Relaxed structures: CuAl with Pd on 4 of 10 Cu sites

The cell and atoms relaxed within their starting symmetry. The learned potential PET-MAD chose the sites of any additives.

The crystal (Al5Cu3Pd2), relaxed in r2SCAN:
{"group": "C2/m", "cell": {"a": 12.219, "b": 4.114, "c": 6.741, "beta": 122.26}, "sites": [["Al", "2d", 0, 0.5, 0.5], ["Al", "4i", 0.1206, 0.5, 0.23], ["Al", "4i", 0.1569, 0, 0.8531], ["Cu", "2a", 0, 0, 0], ["Cu", "4i", 0.0916, 0, 0.432], ["Pd", "4i", 0.2395, 0.5, 0.711]]}
